Relaxed crystal structures

GdOsB4 (Pbam), relaxed in r2SCAN:
{"group": "Pbam", "cell": {"a": 5.985, "b": 11.583, "c": 3.581}, "sites": [["Gd", "4g", 0.1275, 0.1502, 0], ["Os", "4g", 0.1398, 0.407, 0], ["B", "4h", 0.0254, 0.6904, 0.5], ["B", "4h", 0.1118, 0.5462, 0.5], ["B", "4h", 0.1378, 0.9697, 0.5], ["B", "4h", 0.2131, 0.8149, 0.5]]}

WBeB4 (P6/mmm), relaxed in r2SCAN:
{"group": "P6/mmm", "cell": {"a": 2.923, "c": 6.514}, "sites": [["Be", "1a", 0, 0, 0], ["W", "1b", 0, 0, 0.5], ["B", "4h", "1/3", "2/3", 0.2308]]}

WBeB4 (P-6m2), relaxed in r2SCAN:
{"group": "P-6m2", "cell": {"a": 2.936, "c": 6.45}, "sites": [["W", "1a", 0, 0, 0], ["Be", "1f", "2/3", "1/3", 0.5], ["B", "2h", "1/3", "2/3", 0.2547], ["B", "2g", 0, 0, 0.3464]]}

FeOsB4 (Pmn21), relaxed in r2SCAN:
{"group": "Pmn2_1", "cell": {"a": 4.942, "b": 4.999, "c": 3.941}, "sites": [["Os", "2a", 0, 0.7355, 0.576], ["Fe", "2a", 0, 0.2378, 0.8262], ["B", "4b", 0.1732, 0.1025, 0.3555], ["B", "4b", 0.3216, 0.4052, 0.565]]}

TiFeB4 (P6/mmm), relaxed in r2SCAN:
{"group": "P6/mmm", "cell": {"a": 3.018, "c": 6.08}, "sites": [["Fe", "1a", 0, 0, 0], ["Ti", "1b", 0, 0, 0.5], ["B", "4h", "1/3", "2/3", 0.2423]]}

VCrB4 (P6/mmm), no spin, relaxed in r2SCAN:
{"group": "P6/mmm", "cell": {"a": 2.98, "c": 5.901}, "sites": [["V", "1a", 0, 0, 0], ["Cr", "1b", 0, 0, 0.5], ["B", "4h", "1/3", "2/3", 0.2531]]}

VCoB4 (P6/mmm), relaxed in r2SCAN:
{"group": "P6/mmm", "cell": {"a": 2.99, "c": 5.772}, "sites": [["V", "1a", 0, 0, 0], ["Co", "1b", 0, 0, 0.5], ["B", "4h", "1/3", "2/3", 0.2586]]}

VMoB4 (P6/mmm), relaxed in r2SCAN:
{"group": "P6/mmm", "cell": {"a": 3.022, "c": 6.244}, "sites": [["V", "1a", 0, 0, 0], ["Mo", "1b", 0, 0, 0.5], ["B", "4h", "1/3", "2/3", 0.2375]]}
